Relaxed structures: Im-3m K(100) on Pbcn Rh2O3(100)

1 cell of K(100) on 1 of Rh2O3(100), with [010] along [010]; the film is strained by +1.4% and −2.4% in the plane and +0.9% along its normal. The learned potential PET-MAD placed the film on the substrate, for up to three pairs of terminations. DFT then relaxed up to 6 Å on each side of the interface, with the rest of the substrate held and the rest of the film rigid, and the same atoms of each slab alone.

The interface (K5O42Rh28), relaxed in r2SCAN+rVV10:
75
Lattice="5.1769 0 0 0 5.3801 0 0 0 50.4" pbc="T T F"
O 0.542 2.039 7.659
O 4.633 4.729 7.654
Rh 1.216 0.198 7.991
Rh 3.956 2.888 7.991
O 2.855 1.347 8.657
O 2.316 4.039 8.659
Rh 1.309 2.517 9.479
Rh 3.863 5.207 9.476
O 0.551 0.578 9.834
O 4.617 3.267 9.834
O 3.131 0.615 11.259
O 2.042 3.305 11.26
Rh 3.873 2.517 11.589
Rh 1.302 5.207 11.589
O 0.26 1.342 12.359
O 4.917 4.032 12.361
Rh 3.881 0.164 13.133
Rh 1.295 2.854 13.133
O 3.137 2.079 13.456
O 2.039 4.769 13.456
O 0.549 2.079 14.885
O 4.628 4.769 14.885
Rh 1.293 0.164 15.208
Rh 3.884 2.854 15.208
O 2.85 1.345 15.981
O 2.327 4.035 15.981
Rh 1.293 2.526 16.755
Rh 3.884 5.216 16.755
O 0.549 0.611 17.078
O 4.628 3.301 17.078
O 3.137 0.611 18.506
O 2.039 3.301 18.506
Rh 3.881 2.526 18.83
Rh 1.295 5.216 18.83
O 0.262 1.345 19.603
O 4.915 4.035 19.603
Rh 3.881 0.164 20.377
Rh 1.295 2.854 20.377
O 3.137 2.079 20.7
O 2.039 4.769 20.7
O 0.549 2.079 22.128
O 4.628 4.769 22.128
Rh 1.293 0.164 22.452
Rh 3.884 2.854 22.452
O 2.85 1.345 23.225
O 2.327 4.035 23.225
Rh 1.293 2.526 23.998
Rh 3.884 5.216 23.998
O 0.549 0.611 24.322
O 4.628 3.301 24.322
O 3.137 0.611 25.75
O 2.039 3.301 25.75
Rh 3.881 2.526 26.073
Rh 1.295 5.216 26.073
O 0.264 1.351 26.836
O 4.913 4.042 26.836
Rh 3.884 0.172 27.616
Rh 1.292 2.862 27.616
O 3.13 2.081 27.957
O 2.046 4.772 27.957
O 0.534 2.11 29.319
O 4.643 4.8 29.319
Rh 1.283 0.186 29.725
Rh 3.892 2.873 29.724
O 2.85 1.353 30.548
O 2.325 4.043 30.548
Rh 1.293 2.488 31.269
Rh 3.883 5.176 31.256
O 0.503 0.677 31.567
O 4.673 3.368 31.568
K 3.933 1.969 33.401
K 1.244 4.67 33.412
K 1.382 1.99 37.348
K 3.971 4.675 40.02
K 1.383 1.989 42.692

The strained slab of Im-3m K(100) alone (K5), relaxed in r2SCAN+rVV10:
5
Lattice="5.1769 0 0 0 5.3801 0 0 0 24" pbc="T T F"
K 1.37 1.979 6.629
K 3.941 4.666 9.39
K 1.346 1.988 12.027
K 3.936 4.673 14.698
K 1.347 1.987 17.371
